Relaxed structures from a DFT study of the aqueous cleavage of the Si-C bond of SiF-CH2 at a corner of the cage Si4(CH2)6, whose other corners bear H (a cluster model of SiC) by water; 3 further explicit waters

They can include metastable forms and fragments. Learned potentials proposed many of the starting structures.

The reactants' complex (6 C, 1 F, 23 H, 4 O and 4 Si atoms, singlet), relaxed in B3LYP-D4 in a continuum of water:
38
pbc="F F F"
F -1.015 1.769 -2.002
Si 0.011 1.332 -0.779
C 0.666 2.846 0.072
Si 1.832 2.334 1.468
C 3.235 1.323 0.732
Si 2.59 -0.202 -0.156
C 1.617 -1.248 1.063
Si 0.197 -0.279 1.821
C 0.888 1.246 2.673
C -0.936 0.291 0.428
C 1.418 0.373 -1.517
O -2.688 -3.025 0.242
O -0.887 -2.699 -1.823
O -2.433 -0.665 -2.907
O -4.201 -0.991 -0.821
H 1.215 3.484 -0.643
H -0.164 3.44 0.493
H 2.359 3.55 2.152
H 3.925 1.017 1.538
H 3.81 1.946 0.024
H 3.713 -0.985 -0.747
H 2.291 -1.603 1.863
H 1.218 -2.141 0.548
H -0.566 -1.128 2.782
H 1.562 0.94 3.493
H 0.06 1.822 3.124
H -1.356 -0.592 -0.079
H -1.775 0.871 0.851
H 1.974 1.012 -2.226
H 1.04 -0.499 -2.077
H -3.288 -2.297 -0.057
H -2.342 -2.73 1.098
H -1.455 -2.856 -1.028
H -0.038 -2.4 -1.466
H -1.99 0.189 -2.77
H -1.794 -1.344 -2.578
H -5.058 -1.276 -1.172
H -3.636 -0.824 -1.618

The products' complex (6 C, 1 F, 23 H, 4 O and 4 Si atoms, singlet), relaxed in B3LYP-D4 in a continuum of water:
38
pbc="F F F"
F -1.263 3.271 1.892
Si -0.427 2.093 1.116
C 0.092 2.748 -0.533
Si 1.332 1.637 -1.421
C 2.802 1.415 -0.271
Si 2.295 0.539 1.312
C 1.58 -1.154 0.912
Si 1.284 -1.507 -0.91
C 0.553 -0.032 -1.815
C 0.206 -3.023 -1.123
C 1.001 1.605 2.179
O -3.182 0.582 -1.042
O -3.54 -2.062 -0.454
O -1.455 0.821 0.963
O -2.117 -1.68 1.869
H -0.794 2.909 -1.171
H 0.571 3.732 -0.379
H 1.762 2.306 -2.683
H 3.593 0.834 -0.779
H 3.227 2.405 -0.027
H 3.47 0.395 2.219
H 2.249 -1.943 1.296
H 0.627 -1.264 1.455
H 2.62 -1.78 -1.525
H 0.636 -0.235 -2.897
H -0.527 0.018 -1.592
H -0.779 -2.852 -0.66
H 0.048 -3.255 -2.19
H 0.64 1.09 3.086
H 1.502 2.534 2.507
H -1.344 -2.257 1.949
H -3.388 -0.38 -0.915
H -3.012 -2.032 0.383
H -3.031 -2.631 -1.051
H -2.112 0.808 0.208
H -4.024 1.043 -0.907
H -1.755 -0.791 1.64
H 0.66 -3.905 -0.642

An intermediate (6 C, 1 F, 23 H, 4 O and 4 Si atoms, singlet), relaxed in B3LYP-D4 in a continuum of water:
38
pbc="F F F"
F -1.378 1.89 -0.457
Si -0.081 0.612 -0.078
C -0.443 0.864 1.762
Si -0.855 -0.742 2.64
C -2.12 -1.714 1.642
Si -1.468 -2.197 -0.055
C 0.128 -3.158 0.158
Si 1.381 -2.069 1.04
C 0.721 -1.751 2.77
C 1.547 -0.448 0.126
C -1.089 -0.656 -1.056
O -2.404 2.638 -2.752
O 3.434 1.645 -1.693
O 0.909 1.843 -0.986
O 0.101 3.725 -2.597
H -1.259 1.586 1.921
H 0.461 1.271 2.249
H -1.408 -0.451 4
H -3.037 -1.109 1.525
H -2.4 -2.627 2.199
H -2.491 -3.026 -0.766
H -0.045 -4.081 0.739
H 0.511 -3.452 -0.835
H 2.701 -2.773 1.119
H 1.464 -1.189 3.364
H 0.533 -2.709 3.286
H 1.961 -0.675 -0.875
H 2.311 0.156 0.652
H -0.498 -0.979 -1.932
H -2.031 -0.227 -1.433
H -2.464 1.897 -3.373
H -2.111 2.238 -1.895
H 3.86 0.884 -1.267
H 3.943 2.415 -1.393
H 1.88 1.708 -1.209
H 0.535 2.602 -1.545
H -0.829 3.454 -2.801
H 0.03 4.603 -2.191

An intermediate (6 C, 1 F, 23 H, 4 O and 4 Si atoms, singlet), relaxed in B3LYP-D4 in a continuum of water:
38
pbc="F F F"
F 1.119 -1.741 0.046
Si 0.133 -0.206 0.254
C -1.17 -0.929 -0.933
Si -1.478 0.151 -2.43
C 0.156 0.72 -3.171
Si 1.151 1.777 -1.972
C 0.096 3.232 -1.432
Si -1.442 2.573 -0.572
C -2.447 1.658 -1.873
C -0.943 1.389 0.776
C 1.6 0.784 -0.45
O 2.452 -1.556 3.01
O 1.628 -3.9 3.198
O -0.644 -3.244 2.403
O 0.155 -0.737 1.937
H -0.893 -1.943 -1.263
H -2.131 -1.007 -0.393
H -2.249 -0.607 -3.467
H -0.043 1.3 -4.091
H 0.752 -0.162 -3.465
H 2.391 2.261 -2.66
H -0.189 3.855 -2.298
H 0.679 3.865 -0.739
H -2.246 3.723 -0.037
H -3.412 1.332 -1.447
H -2.663 2.326 -2.725
H -0.375 1.962 1.535
H -1.868 1.04 1.277
H 1.935 1.509 0.314
H 2.455 0.129 -0.679
H 3.174 -1.454 2.37
H 2.074 -2.935 3.155
H 1.603 -4.185 4.128
H 0.633 -3.726 2.873
H -0.895 -3.667 1.566
H 1.637 -1.173 2.568
H -0.419 -2.296 2.173
H -0.314 -0.117 2.514

A reactant or product on its own (6 C, 1 F, 17 H, 1 O and 4 Si atoms, singlet), relaxed in B3LYP-D4 in a continuum of water:
29
pbc="F F F"
C -3.139 -0.999 1.577
Si -1.595 -0.296 0.791
C -1.423 -0.87 -0.988
Si 0.258 -0.722 -1.803
C 1.542 -1.484 -0.667
Si 1.603 -0.571 0.97
C -0.07 -0.721 1.801
C 2.116 1.212 0.625
Si 1.213 2.128 -0.705
O -0.063 3.009 -0.137
F 2.182 3.33 -1.24
C 0.772 1.06 -2.151
H -3.081 -2.1 1.608
H -4.038 -0.719 1.004
H -3.259 -0.634 2.611
H -1.747 1.193 0.784
H -2.191 -0.371 -1.605
H -1.67 -1.949 -0.996
H 0.222 -1.438 -3.111
H 1.292 -2.545 -0.488
H 2.534 -1.451 -1.15
H 2.638 -1.166 1.866
H -0.171 -1.784 2.092
H -0.084 -0.139 2.739
H 3.172 1.15 0.3
H 2.106 1.802 1.558
H -0.814 2.529 0.254
H 0.011 1.565 -2.77
H 1.686 0.981 -2.771
